Relaxed structures from a DFT study of an O vacancy near the interface of amorphous Al2O3 on amorphous In3GaZn2O8

They can include metastable forms and reference structures, such as a clean host or a free molecule. Learned potentials proposed many of the starting structures, and made any amorphous part.

A reaction's end (Al52Ga10HIn30O157Zn20, charge +1), relaxed in r2SCAN:
270
Lattice="11 0 0 0 11 0 0 0 26.1985" pbc="T T T"
H 7.967 5.503 -0.001
O 7.6 9.438 0.159
O 0.337 10.036 0.208
In 8.322 3.295 0.484
In 2.611 3.794 0.653
O 5.601 7.277 0.695
Zn 6.934 0.104 0.824
Zn 3.558 0.315 0.796
O 6.068 3.298 0.951
O 9.187 5.11 1.007
Ga 5.794 5.421 1.124
In 3.479 7.49 1.122
O 1.303 7.705 1.145
In 9.415 9.069 1.092
O 3.922 5.257 1.404
In 0.092 5.996 1.433
Zn 0.174 2.387 1.637
O 9.311 2.138 1.815
O 3.273 9.658 1.764
O 3.341 2.054 1.889
Zn 1.336 9.69 1.965
O 1.079 4.004 2.265
O 5.856 0.159 2.398
O 9.485 7.429 2.393
O 0.933 0.771 2.578
O 8.849 10.473 2.571
In 5.43 2.195 2.674
O 6.575 5.657 2.807
Zn 8.502 5.693 2.793
O 3.924 7.257 3.183
Ga 10.34 0.091 3.467
Ga 2.409 1.558 3.489
Zn 4.146 5.207 3.453
Zn 8.942 2.7 3.622
O 0.591 6.5 3.626
O 0.237 9.425 3.626
In 4.258 9.441 3.622
O 7.196 1.984 3.898
O 9.488 4.487 4.048
O 4.786 3.523 4.089
Ga 10.21 7.724 4.13
O 6.154 8.94 4.191
In 7.26 10.72 4.168
O 3.547 0.351 4.3
In 0.693 4.437 4.33
Zn 2.313 7.119 4.335
O 10.094 1.445 4.635
In 6.448 6.915 4.626
O 2.699 5.286 4.847
O 1.795 2.595 4.885
O 8.566 7.127 5.002
O 2.928 8.72 5.248
Zn 1.165 9.509 5.391
In 6.301 2.897 5.59
O 8.805 10.153 5.605
O 6.872 5.011 5.701
O 10.854 8.097 5.906
O 6.326 0.531 5.971
Zn 4.303 0.56 6.066
In 8.99 4.946 6.11
In 3.058 3.972 6.329
O 0.175 4.856 6.324
O 5.139 6.931 6.279
In 9.19 1.016 6.506
Zn 1.161 1.607 6.51
O 4.491 2.457 6.581
O 8.121 2.931 6.722
In 8.892 8.4 6.873
O 1.104 10.679 6.874
Zn 0.398 6.583 7.093
In 3.889 8.272 7.152
Zn 5.856 5.479 7.332
O 10.597 2.103 7.467
O 4.294 10.325 7.607
O 9.371 6.402 7.662
O 2.12 2.791 7.78
O 1.794 7.772 7.88
O 7.153 8.724 7.981
In 6.438 10.752 7.984
O 4.146 4.745 8.106
Ga 0.924 9.476 8.23
O 8.369 0.544 8.398
In 4.013 2.532 8.708
In 7.778 2.766 8.84
O 10.171 9.123 8.783
O 5.95 1.704 8.893
O 6.818 4.812 8.918
In 0.366 3.009 9.129
Zn 8.626 5.591 9.272
O 4.373 8.049 9.255
O 9.424 3.841 9.72
Zn 2.279 7.511 9.835
O 1.815 9.65 9.845
In 6.562 8.173 9.929
In 3.958 10.117 9.88
O 3.262 1.08 10.02
In 4.817 5.2 10.081
In 9.236 0.068 10.216
O 6.087 10.223 10.18
O 10.852 1.308 10.346
Ga 10.154 8.04 10.344
O 1.825 3.74 10.402
O 8.497 7.195 10.413
O 0.528 6.897 10.622
Zn 1.494 0.426 10.673
O 4.632 3.24 10.717
Zn 5.95 1.612 10.915
O 7.939 1.671 10.88
O 3.2 6.313 11.069
O 6.012 6.499 11.164
O 9.844 9.503 11.522
Ga 2.996 2.743 11.566
In 9.197 2.963 11.874
In 1.421 5.306 11.856
O 3.722 9.54 12.011
Zn 7.862 6.389 12.153
O 2.083 1.294 12.323
In 4.481 7.485 12.307
O 10.817 4.015 12.433
O 7.931 4.537 12.615
O 5.289 1.237 12.683
O 6.242 8.585 12.668
O 2.896 4.078 12.845
Zn 5.498 10.354 12.804
O 9.987 1.388 13.279
Ga 9.905 8.96 13.305
O 8.687 7.561 13.505
Ga 0.805 1.441 13.591
In 2.438 9.476 13.643
O 0.608 8.379 13.73
O 0.903 5.66 14.036
O 3.383 7.543 14.008
Ga 5.868 2.058 14.197
Al 10.932 4.229 14.161
O 5.658 3.903 14.257
Al 7.502 4.218 14.298
Zn 3.821 4.491 14.371
O 7.682 2.414 14.46
In 7.116 8.513 14.58
O 1.284 10.954 14.571
O 0.899 2.878 14.731
O 6.324 10.457 14.673
O 9.38 9.92 14.822
Al 0.731 7.095 14.952
O 9.425 4.494 15.06
In 9.122 1.075 15.204
O 7.258 5.707 15.367
O 3.041 9.4 15.727
O 5.221 1.58 15.923
O 4.019 5.777 15.901
O 10.188 7.26 15.865
Al 3.614 7.647 15.851
O 5.594 7.691 15.941
Al 8.947 5.981 15.969
O 1.896 6.903 16.233
Al 6.119 0.073 16.287
O 2.976 3.534 16.276
Al 9.739 8.963 16.314
Al 1.788 10.537 16.261
Al 5.738 5.862 16.39
Al 1.196 2.648 16.487
O 8.054 8.463 16.63
O 10.36 2.065 16.69
Al 2.346 5.202 16.687
O 7.804 0.401 16.789
O 2.031 1.153 16.877
Al 4.513 2.883 16.941
O 0.259 9.733 16.939
O 0.616 4.321 17.041
O 5.704 4.194 17.225
Al 9.751 3.595 17.382
O 5.471 9.864 17.401
Al 6.505 8.286 17.486
O 8.865 5.185 17.556
O 8.011 2.907 17.82
O 3.826 7.766 17.865
O 6.581 6.422 17.974
Al 7.231 4.476 18.117
O 2.557 10.282 18.233
Al 7.892 1.25 18.331
Al 4.049 9.423 18.331
O 4.175 2.058 18.446
O 2.515 5.312 18.445
Al 2.517 1.161 18.699
Al 0.8 9.636 18.673
O 1.396 2.584 18.818
Al 2.667 6.976 18.934
Al 1.073 4.384 19.079
O 6.437 0.653 19.164
O 10.166 3.512 19.188
O 1.293 8.021 19.175
O 6.779 8.572 19.248
O 10.111 9.107 19.268
O 9.292 0.913 19.369
Al 10.854 1.873 19.548
O 0.014 5.772 19.474
O 0.737 0.212 19.58
Al 7.176 6.842 19.691
O 7.45 4.769 19.882
Al 10.625 7.461 19.917
Al 5.038 1.602 19.956
Al 9.396 5.059 19.951
O 8.885 6.833 20.043
O 4.487 9.406 20.137
Al 6.34 10.047 20.255
Al 9.453 10.38 20.253
O 3.308 0.94 20.403
O 3.389 6.804 20.536
O 1.818 4.315 20.906
O 5.907 6.444 20.903
O 5.853 2.891 20.985
O 7.931 10.241 21.048
O 0.407 1.917 21.294
Al 6.103 4.69 21.332
Al 4.773 7.812 21.272
O 5.532 0.417 21.378
Al 0.918 0.197 21.466
Al 3.756 10.547 21.453
O 9.774 4.661 21.644
Al 2.89 5.526 21.637
O 0.093 7.462 21.643
O 2.064 9.834 21.568
O 10.373 10.411 21.743
O 6.098 8.837 21.979
Al 1.332 3.119 22.103
Al 6.469 1.72 22.275
O 4.331 4.656 22.252
Al 1.665 8.154 22.398
Al 0.022 5.787 22.541
O 3.589 8.185 22.614
Al 7.514 9.589 22.621
O 8.134 2.283 22.689
O 1.813 6.295 22.81
O 7.142 4.847 22.875
O 2.733 2.455 23.045
Al 8.787 4.068 22.995
O 0.547 4.05 23.342
O 3.937 10.921 23.273
O 0.984 0.425 23.441
Al 10.411 9.974 23.426
Al 4.131 3.442 23.521
O 8.915 8.902 23.452
O 7.004 0.086 23.562
O 5.569 2.393 23.697
O 9.691 5.907 23.788
Al 2.615 0.873 23.881
O 0.714 8.805 23.871
Al 8.464 1.404 24.226
Al 6.731 5.984 24.181
Al 4.114 7.852 24.235
O 5.096 6.432 24.273
Al 5.367 10.748 24.299
Al 9.091 7.411 24.432
O 9.791 0.28 24.566
O 9.281 3.337 24.639
O 5.347 9.07 24.789
Al 0.027 3.801 24.981
O 4.047 3.401 25.312
Al 0.496 0.572 25.354
O 2.783 8.003 25.357
O 2.321 0.62 25.561
Al 5.604 2.396 25.568
Al 0.972 8.372 25.621
O 7.417 1.694 25.656
Al 6.551 8.187 25.744
O 5.125 0.669 25.808
O 7.095 5.165 25.795
O 10.189 7.741 25.784
O 0.39 2.286 25.867
O 0.989 4.915 25.969

A reaction's end (Al52Ga10HIn30O157Zn20, charge +1), relaxed in r2SCAN:
270
Lattice="11 0 0 0 11 0 0 0 26.1985" pbc="T T T"
O 7.683 9.575 0.239
O 0.33 10.042 0.213
In 8.228 3.553 0.334
In 2.609 3.745 0.669
O 5.59 7.309 0.684
Zn 3.597 0.313 0.773
O 5.998 3.269 1.031
O 9.368 5.019 1.139
Ga 5.79 5.386 1.067
In 3.472 7.481 1.124
In 9.47 9.034 1.122
Zn 7.61 0.469 1.15
O 1.325 7.722 1.154
O 3.903 5.272 1.387
In 0.166 5.977 1.459
O 9.041 2.104 1.641
Zn 10.973 2.377 1.645
O 3.29 9.671 1.768
O 3.331 2.028 1.898
Zn 1.353 9.756 1.973
O 6.045 0.176 2.347
O 1.05 3.898 2.278
O 9.478 7.431 2.425
O 0.871 0.776 2.589
O 8.903 10.51 2.558
In 5.418 2.136 2.7
O 6.569 5.676 2.766
Zn 8.499 5.677 2.753
O 3.928 7.248 3.184
Zn 4.161 5.18 3.421
Ga 2.378 1.549 3.469
Zn 8.893 2.713 3.507
Ga 10.345 0.048 3.59
O 0.599 6.467 3.629
O 0.26 9.402 3.637
In 4.248 9.411 3.633
O 7.196 1.986 3.954
O 4.776 3.506 4.105
O 9.467 4.462 4.051
Ga 10.218 7.688 4.143
O 6.15 8.929 4.197
In 7.24 10.715 4.185
O 3.577 0.355 4.266
In 0.671 4.385 4.332
Zn 2.325 7.082 4.344
O 10.062 1.518 4.597
In 6.447 6.9 4.604
O 2.693 5.246 4.817
O 1.799 2.557 4.902
O 8.563 7.131 5.024
O 2.935 8.693 5.254
Zn 1.179 9.475 5.406
O 8.883 10.182 5.531
In 6.298 2.916 5.6
O 6.868 5.017 5.692
O 10.861 8.078 5.912
O 6.346 0.503 5.997
Zn 4.316 0.538 6.052
In 8.985 4.955 6.101
In 3.084 3.937 6.293
O 0.163 4.845 6.32
O 5.147 6.931 6.272
In 9.16 1.066 6.475
Zn 1.181 1.582 6.533
O 4.504 2.425 6.592
O 8.111 2.958 6.749
In 8.903 8.411 6.86
O 1.146 10.657 6.876
Zn 0.4 6.563 7.108
In 3.898 8.26 7.158
Zn 5.862 5.487 7.33
O 10.607 2.062 7.475
O 4.296 10.314 7.607
O 9.378 6.407 7.666
O 2.124 2.801 7.777
O 1.797 7.76 7.888
O 7.173 8.73 7.974
In 6.437 10.753 8.006
O 4.157 4.733 8.092
Ga 0.934 9.468 8.238
O 8.372 0.545 8.378
In 4.012 2.531 8.71
O 10.176 9.131 8.784
O 5.951 1.704 8.912
In 7.776 2.771 8.856
O 6.821 4.822 8.921
In 0.368 3.012 9.12
Zn 8.634 5.591 9.268
O 4.388 8.036 9.256
O 9.432 3.842 9.723
Zn 2.275 7.506 9.841
In 6.571 8.162 9.922
O 1.82 9.643 9.854
In 3.962 10.11 9.882
O 3.265 1.071 10.012
In 4.815 5.205 10.07
In 9.252 0.068 10.189
O 6.091 10.209 10.181
Ga 10.153 8.042 10.345
O 10.858 1.316 10.354
O 1.82 3.744 10.404
O 8.5 7.193 10.416
O 0.523 6.895 10.625
Zn 1.501 0.43 10.672
O 4.628 3.246 10.719
Zn 5.953 1.625 10.925
O 7.948 1.667 10.877
O 3.2 6.312 11.069
O 6.016 6.492 11.166
O 9.845 9.507 11.518
Ga 2.993 2.755 11.569
In 9.211 2.952 11.876
In 1.417 5.308 11.861
O 3.73 9.536 12.009
Zn 7.866 6.383 12.156
O 2.092 1.299 12.321
In 4.488 7.48 12.307
O 10.82 4.013 12.446
O 7.95 4.533 12.631
O 5.297 1.233 12.686
O 6.247 8.58 12.671
O 2.896 4.086 12.849
Zn 5.507 10.35 12.797
O 9.998 1.388 13.286
Ga 9.91 8.96 13.3
O 8.694 7.558 13.505
Ga 0.817 1.443 13.594
In 2.445 9.472 13.641
O 0.612 8.38 13.73
O 0.9 5.662 14.038
O 3.387 7.539 14.006
Ga 5.875 2.048 14.203
Al 10.939 4.227 14.175
O 5.661 3.894 14.259
Al 7.5 4.209 14.305
Zn 3.826 4.486 14.375
O 7.688 2.409 14.465
In 7.124 8.517 14.578
O 1.296 10.954 14.568
O 0.913 2.878 14.736
O 6.33 10.46 14.672
O 9.384 9.918 14.819
Al 0.737 7.098 14.954
O 9.443 4.477 15.106
In 9.133 1.072 15.208
O 7.266 5.698 15.373
O 3.052 9.399 15.723
Al 3.622 7.647 15.849
O 5.227 1.578 15.93
O 4.026 5.777 15.9
O 10.196 7.26 15.868
O 5.601 7.69 15.937
Al 8.95 5.987 15.981
O 1.905 6.905 16.232
Al 6.125 0.07 16.288
O 2.986 3.535 16.28
Al 9.746 8.963 16.311
Al 1.8 10.536 16.257
Al 5.742 5.862 16.392
Al 1.21 2.649 16.492
O 8.062 8.456 16.627
O 10.374 2.062 16.693
Al 2.357 5.206 16.689
O 7.811 0.396 16.789
O 2.04 1.151 16.878
Al 4.518 2.88 16.947
O 0.268 9.733 16.931
O 0.63 4.326 17.037
O 5.705 4.195 17.23
Al 9.756 3.606 17.35
O 5.476 9.861 17.4
Al 6.51 8.287 17.484
O 8.871 5.196 17.573
O 8.016 2.91 17.798
O 3.837 7.763 17.869
O 6.586 6.425 17.972
Al 7.235 4.475 18.114
O 2.565 10.277 18.23
Al 7.893 1.257 18.325
Al 4.058 9.42 18.336
O 4.175 2.053 18.449
O 2.526 5.316 18.448
Al 2.519 1.156 18.701
Al 0.809 9.637 18.664
O 1.407 2.592 18.816
Al 2.679 6.978 18.945
Al 1.077 4.39 19.067
O 6.44 0.655 19.159
O 10.171 3.517 19.164
O 1.301 8.023 19.17
O 6.789 8.578 19.244
O 10.118 9.114 19.261
O 9.293 0.919 19.361
Al 10.853 1.882 19.527
O 0.02 5.779 19.456
O 0.744 0.224 19.555
Al 7.179 6.849 19.686
O 7.456 4.767 19.877
Al 9.402 5.063 19.922
Al 10.629 7.465 19.901
Al 5.035 1.594 19.957
O 8.889 6.835 20.033
O 4.498 9.404 20.141
Al 9.447 10.384 20.242
Al 6.342 10.052 20.251
O 3.306 0.926 20.407
O 3.393 6.813 20.553
O 1.809 4.333 20.914
O 5.902 6.442 20.883
O 5.855 2.893 20.965
O 7.931 10.248 21.045
O 0.405 1.922 21.282
Al 6.103 4.689 21.307
Al 4.786 7.814 21.291
Al 0.919 0.207 21.43
O 5.535 0.416 21.378
Al 3.754 10.528 21.47
O 9.798 4.654 21.614
Al 2.902 5.528 21.648
O 0.099 7.459 21.624
O 2.042 9.842 21.557
O 10.37 10.429 21.728
O 6.118 8.829 21.994
Al 1.33 3.12 22.098
Al 6.472 1.734 22.267
O 4.331 4.637 22.254
Al 1.657 8.164 22.386
Al 0.057 5.771 22.496
O 3.581 8.27 22.596
Al 7.511 9.626 22.628
O 8.136 2.315 22.672
O 7.151 4.875 22.843
O 1.829 6.321 22.807
O 2.709 2.424 23.041
Al 8.793 4.085 22.957
O 0.577 4.069 23.342
O 3.935 10.92 23.282
Al 10.437 10.06 23.426
O 7.02 0.133 23.55
O 0.961 0.393 23.454
Al 4.107 3.41 23.514
O 8.917 8.948 23.475
O 5.554 2.39 23.677
O 9.717 5.942 23.726
Al 2.6 0.849 23.897
O 0.653 8.775 23.871
O 5.077 6.557 24.136
Al 8.447 1.452 24.226
Al 6.562 5.805 24.219
Al 4.136 7.982 24.22
Al 5.385 10.865 24.322
Al 9.338 7.477 24.356
O 9.778 0.331 24.58
O 9.308 3.405 24.594
H 7.561 7.289 24.817
O 5.392 9.167 24.811
Al 0.051 3.829 24.989
O 4.033 3.443 25.294
Al 0.474 0.603 25.387
O 2.808 8.097 25.356
O 2.285 0.63 25.578
O 7.405 1.802 25.623
Al 5.6 2.449 25.602
Al 1.003 8.403 25.635
O 6.844 5.006 25.72
O 5.044 0.769 25.774
O 10.24 7.718 25.817
O 0.361 2.311 25.895
O 1.043 4.923 25.973
Al 6.48 8.455 25.974

A reaction's end (Al52Ga10HIn30O157Zn20, charge +1), relaxed in r2SCAN:
270
Lattice="11 0 0 0 11 0 0 0 26.1985" pbc="T T T"
O 7.541 9.345 0.207
O 0.333 10.014 0.202
In 8.34 3.451 0.393
O 5.604 7.049 0.638
In 2.566 3.747 0.66
Zn 6.965 0.123 0.787
Zn 3.616 0.318 0.792
O 9.113 5.212 1.014
O 6.079 3.459 1.056
In 3.444 7.455 1.123
O 1.29 7.686 1.144
In 9.396 9.057 1.084
Ga 5.666 5.339 1.384
In 0.054 5.987 1.43
O 3.793 5.228 1.515
Zn 0.121 2.362 1.624
O 9.25 2.221 1.744
O 3.283 9.649 1.749
O 3.344 2.05 1.898
Zn 1.34 9.709 1.95
O 1.029 3.975 2.278
O 5.873 0.173 2.376
O 9.466 7.462 2.424
O 8.849 10.505 2.54
O 0.919 0.771 2.574
In 5.421 2.191 2.697
Zn 8.473 5.732 2.799
O 6.552 5.705 2.949
O 3.898 7.267 3.185
Ga 10.33 0.084 3.479
Ga 2.391 1.563 3.487
Zn 8.914 2.725 3.563
Zn 4.039 5.208 3.552
O 0.567 6.492 3.628
O 0.242 9.43 3.625
In 4.239 9.442 3.623
O 7.18 2.001 3.913
O 4.771 3.537 4.103
O 9.451 4.503 4.06
Ga 10.202 7.732 4.143
O 6.135 8.961 4.214
In 7.253 10.734 4.152
O 3.549 0.365 4.291
In 0.65 4.426 4.338
Zn 2.268 7.143 4.332
O 10.066 1.473 4.602
In 6.444 6.951 4.708
O 1.787 2.598 4.891
O 2.636 5.316 4.918
O 8.561 7.145 5.038
O 2.917 8.729 5.248
Zn 1.157 9.524 5.389
In 6.292 2.921 5.603
O 8.82 10.164 5.576
O 6.859 5.028 5.759
O 10.86 8.102 5.912
O 6.328 0.539 5.971
Zn 4.305 0.571 6.06
In 8.975 4.958 6.124
O 0.153 4.846 6.34
O 5.098 6.924 6.312
In 3.029 3.974 6.362
In 9.169 1.037 6.481
Zn 1.156 1.599 6.511
O 4.48 2.467 6.587
O 8.113 2.939 6.731
In 8.9 8.419 6.882
O 1.124 10.677 6.881
Zn 0.39 6.578 7.1
In 3.864 8.289 7.16
Zn 5.829 5.479 7.372
O 10.591 2.081 7.468
O 4.287 10.336 7.606
O 9.373 6.416 7.678
O 2.109 2.773 7.794
O 1.787 7.771 7.886
O 7.147 8.724 7.973
In 6.432 10.753 7.98
O 4.128 4.737 8.138
Ga 0.923 9.476 8.234
O 8.365 0.538 8.381
In 4.011 2.527 8.716
In 7.774 2.763 8.843
O 10.167 9.134 8.784
O 5.947 1.701 8.891
O 6.811 4.807 8.945
In 0.359 3.005 9.127
Zn 8.621 5.589 9.276
O 4.365 8.063 9.263
O 9.424 3.839 9.714
Zn 2.282 7.515 9.84
O 1.813 9.65 9.848
In 6.557 8.175 9.927
In 3.957 10.123 9.887
O 3.256 1.079 10.025
In 4.819 5.185 10.112
In 9.239 0.061 10.195
O 6.088 10.227 10.178
O 10.847 1.309 10.35
Ga 10.152 8.038 10.341
O 1.829 3.729 10.399
O 8.492 7.201 10.411
O 0.527 6.895 10.611
Zn 1.486 0.423 10.672
O 4.637 3.224 10.727
Zn 5.956 1.598 10.912
O 7.942 1.662 10.87
O 3.202 6.317 11.074
O 6.01 6.504 11.169
O 9.849 9.504 11.515
Ga 2.996 2.73 11.568
In 1.427 5.302 11.842
In 9.2 2.956 11.863
O 3.725 9.546 12.016
Zn 7.864 6.39 12.148
O 2.086 1.278 12.325
In 4.481 7.494 12.312
O 10.819 4.016 12.411
O 7.934 4.534 12.598
O 5.289 1.234 12.681
O 6.248 8.588 12.665
O 2.902 4.076 12.836
Zn 5.505 10.354 12.805
O 9.987 1.386 13.269
Ga 9.915 8.959 13.297
O 8.698 7.559 13.497
Ga 0.801 1.435 13.583
O 0.619 8.388 13.723
In 2.444 9.493 13.652
O 0.906 5.667 14.015
O 3.383 7.558 14.012
Al 10.94 4.235 14.136
Ga 5.878 2.06 14.187
O 5.667 3.905 14.244
Al 7.511 4.219 14.282
O 7.691 2.416 14.446
Zn 3.829 4.487 14.363
In 7.13 8.517 14.571
O 1.282 10.963 14.585
O 0.916 2.888 14.699
O 6.338 10.46 14.668
O 9.392 9.92 14.813
Al 0.745 7.099 14.94
O 9.437 4.496 15.035
In 9.122 1.07 15.193
O 7.271 5.712 15.349
O 3.038 9.406 15.739
O 5.235 1.581 15.913
O 4.032 5.783 15.891
Al 8.963 5.982 15.946
O 10.201 7.265 15.854
Al 3.619 7.653 15.853
O 5.6 7.7 15.929
O 1.903 6.896 16.226
Al 6.128 0.073 16.282
O 2.998 3.535 16.251
Al 9.749 8.968 16.309
Al 1.787 10.545 16.275
Al 1.213 2.646 16.444
Al 5.752 5.872 16.372
O 8.062 8.471 16.617
O 10.382 2.058 16.656
Al 2.367 5.2 16.679
O 7.815 0.394 16.783
O 2.049 1.167 16.878
Al 4.533 2.889 16.924
O 0.646 4.3 17.036
O 0.258 9.745 16.952
O 5.724 4.199 17.2
Al 9.774 3.58 17.364
O 5.467 9.868 17.394
O 8.892 5.175 17.53
Al 6.511 8.296 17.472
O 8.031 2.895 17.789
O 6.606 6.43 17.945
O 3.828 7.772 17.861
Al 7.258 4.469 18.076
O 2.552 10.3 18.246
Al 7.906 1.244 18.325
Al 4.045 9.429 18.332
O 4.2 2.071 18.432
O 2.54 5.306 18.436
Al 2.556 1.179 18.695
Al 0.798 9.645 18.692
O 1.415 2.566 18.862
Al 2.673 6.973 18.932
Al 1.098 4.374 19.068
O 6.451 0.641 19.152
O 10.184 3.501 19.164
O 1.305 8.028 19.171
O 6.801 8.58 19.231
O 10.111 9.1 19.279
O 9.287 0.917 19.385
O 0.039 5.774 19.43
O 0.694 0.186 19.639
Al 10.863 1.863 19.568
Al 7.196 6.85 19.658
O 7.477 4.757 19.832
Al 5.059 1.59 19.94
Al 9.426 5.055 19.91
Al 10.64 7.455 19.902
O 8.902 6.819 20.025
O 4.501 9.401 20.133
Al 6.357 10.043 20.249
Al 9.473 10.38 20.271
O 3.348 0.93 20.384
O 3.388 6.809 20.538
O 5.899 6.436 20.828
O 5.875 2.884 20.949
O 1.841 4.322 20.9
O 7.942 10.222 21.061
Al 6.145 4.683 21.236
O 0.384 1.916 21.32
Al 4.782 7.805 21.26
O 5.557 0.404 21.374
Al 0.883 0.194 21.538
Al 3.769 10.54 21.462
O 9.874 4.647 21.587
Al 2.918 5.525 21.642
O 0.114 7.457 21.628
O 2.062 9.858 21.583
O 10.347 10.381 21.801
O 6.106 8.807 21.983
Al 1.354 3.113 22.083
Al 6.474 1.716 22.259
O 4.359 4.656 22.259
Al 1.674 8.17 22.388
Al 0.077 5.787 22.515
O 3.59 8.232 22.593
Al 7.502 9.574 22.634
O 8.118 2.315 22.719
O 7.243 4.913 22.685
O 1.845 6.314 22.808
Al 8.886 4.115 22.946
O 2.746 2.432 23.017
O 0.614 4.063 23.332
O 3.976 10.912 23.292
O 1.009 0.449 23.457
Al 4.117 3.428 23.51
O 8.852 8.807 23.504
Al 10.335 9.879 23.465
O 7.029 0.079 23.585
O 5.539 2.36 23.657
O 9.711 5.853 23.741
Al 2.65 0.866 23.889
O 0.708 8.793 23.874
Al 6.681 5.879 24.099
Al 8.487 1.411 24.244
H 6.927 3.796 24.206
O 5.141 6.554 24.185
Al 4.114 7.935 24.218
Al 5.396 10.801 24.358
Al 9.057 7.285 24.488
O 9.79 0.243 24.571
O 9.361 3.314 24.591
O 5.351 9.103 24.867
Al 0.086 3.767 24.957
O 6.723 4.274 25.031
Al 0.526 0.54 25.328
O 4.012 3.418 25.306
O 2.787 7.999 25.359
O 2.354 0.564 25.564
Al 5.665 2.578 25.56
Al 0.966 8.354 25.623
O 7.449 1.742 25.685
Al 6.526 8.069 25.743
O 5.169 0.787 25.832
O 10.187 7.708 25.783
O 0.457 2.262 25.858
O 0.969 4.904 25.98
